Relaxed structures from a DFT study of the reaction Al* + SiF4(g) → [1 Si in Al's place, with 1 F adsorbed]* + AlF3(g) at a top Al atom (originally bonded to 3 O) on bare α-Al2O3(0001)

They can include metastable forms and reference structures, such as a clean host or a free molecule. Learned potentials proposed many of the starting structures, and made any amorphous part.

A slab (Al55FO84Si), relaxed in r2SCAN+rVV10 with the first 35 atoms held:
141
Lattice="12.5758 0 0 -6.2879 10.891 0 0 0 27.5" pbc="T T F"
Al 0.001 0 6
Al 8.085 1.556 6
Al 3.594 3.112 6
Al -0.897 4.668 6
Al 7.187 6.224 6
Al 2.696 7.78 6
Al -1.796 9.335 6
O 11.002 0.59 6.137
O 1.299 1.069 6.137
O 3.871 1.453 6.137
O 6.511 2.146 6.137
O 9.383 2.625 6.137
O -0.621 3.009 6.137
O 2.019 3.702 6.137
O 4.892 4.181 6.137
O 7.464 4.565 6.137
O -2.472 5.258 6.137
O 0.401 5.737 6.137
O 2.972 6.121 6.137
O 5.612 6.814 6.137
O -4.091 7.293 6.137
O -1.519 7.677 6.137
O 1.121 8.369 6.137
O 3.994 8.848 6.137
O 6.565 9.233 6.137
O -3.37 9.925 6.137
O -0.498 10.404 6.137
O 2.074 10.789 6.137
Al 5.391 1.038 7.002
Al 0.899 2.594 7.002
Al 8.984 4.149 7.002
Al 4.492 5.705 7.002
Al 0.001 7.261 7.002
Al -4.491 8.817 7.002
Al 3.594 10.373 7.002
Al 2.696 0.519 7.286
Al 10.78 2.076 7.282
Al 6.29 3.631 7.282
Al 1.797 5.187 7.284
Al -2.695 6.742 7.282
Al 5.39 8.298 7.284
Al 0.9 9.854 7.284
O 4.277 0.064 8.284
O 6.792 0.563 8.284
O 9.598 0.926 8.273
O -0.214 1.618 8.286
O 2.299 2.116 8.285
O 5.102 2.489 8.286
O 7.869 3.173 8.274
O 10.387 3.672 8.274
O 0.609 4.045 8.284
O 3.374 4.729 8.283
O 5.885 5.229 8.273
O 8.695 5.603 8.274
O -1.108 6.293 8.273
O 1.403 6.786 8.282
O 4.202 7.157 8.282
O 6.974 7.84 8.284
O -3.089 8.34 8.286
O -0.285 8.717 8.283
O 2.481 9.396 8.282
O 4.998 9.893 8.283
O -4.777 10.268 8.285
Al 8.096 1.557 9.165
Al 3.59 3.113 9.178
Al -0.903 4.677 9.165
Al 7.182 6.215 9.165
Al 2.696 7.779 9.179
Al -1.793 9.338 9.178
Al -6.286 10.888 9.178
Al 5.396 1.043 9.587
Al 0.892 2.595 9.587
Al 8.984 4.15 9.599
Al 4.488 5.708 9.583
Al 0.006 7.263 9.583
Al -4.488 8.81 9.587
Al 3.594 10.367 9.583
O 9.203 2.509 10.439
O 7.453 4.779 10.439
O -2.281 5.16 10.439
O 8.373 0.103 10.475
O 11.177 0.473 10.476
O 1.112 0.978 10.486
O 3.885 1.661 10.486
O 6.695 2.047 10.487
O -0.627 3.219 10.487
O 2.186 3.586 10.486
O 4.703 4.088 10.476
O 0.217 5.644 10.475
O 2.981 6.327 10.481
O 5.785 6.701 10.475
O 8.307 7.183 10.487
O -1.505 7.887 10.476
O 1.295 8.259 10.481
O 3.811 8.753 10.481
O 6.582 9.435 10.486
O -3.198 9.809 10.486
O -0.681 10.318 10.486
Al 10.758 2.078 11.448
Al 6.302 3.648 11.448
Al -2.686 6.722 11.448
Al 2.696 0.519 11.481
Al 1.788 5.186 11.479
Al 5.396 8.29 11.479
Al 0.903 9.863 11.479
Al 8.104 1.579 11.741
Al -0.926 4.673 11.741
Al 7.197 6.196 11.741
Al -0.006 0.011 11.762
Al 3.606 3.113 11.762
Al 2.696 7.78 11.761
Al -1.801 9.325 11.762
O 6.982 0.479 12.623
O 9.611 1.147 12.612
O -0.418 1.553 12.614
O 2.479 2.007 12.629
O 5.148 2.699 12.613
O 7.798 3.169 12.578
O 10.425 3.613 12.578
O 0.588 4.251 12.623
O 3.192 4.634 12.627
O 6.07 5.108 12.612
O 8.728 5.667 12.577
O -1.305 6.194 12.612
O 1.571 6.671 12.625
O 4.219 7.36 12.625
O 6.806 7.718 12.623
O -2.931 8.196 12.613
O -0.277 8.923 12.626
O 2.298 9.308 12.625
O 5.172 9.782 12.627
O -4.773 10.478 12.629
O -2.195 10.854 12.629
Al 5.394 1.034 12.763
Al 0.901 2.598 12.763
Al 4.495 5.701 12.772
Al -0.004 7.261 12.77
Al -4.496 8.816 12.763
Al 3.596 10.377 12.77
Si 8.983 4.15 13.108
F 8.982 4.152 14.687
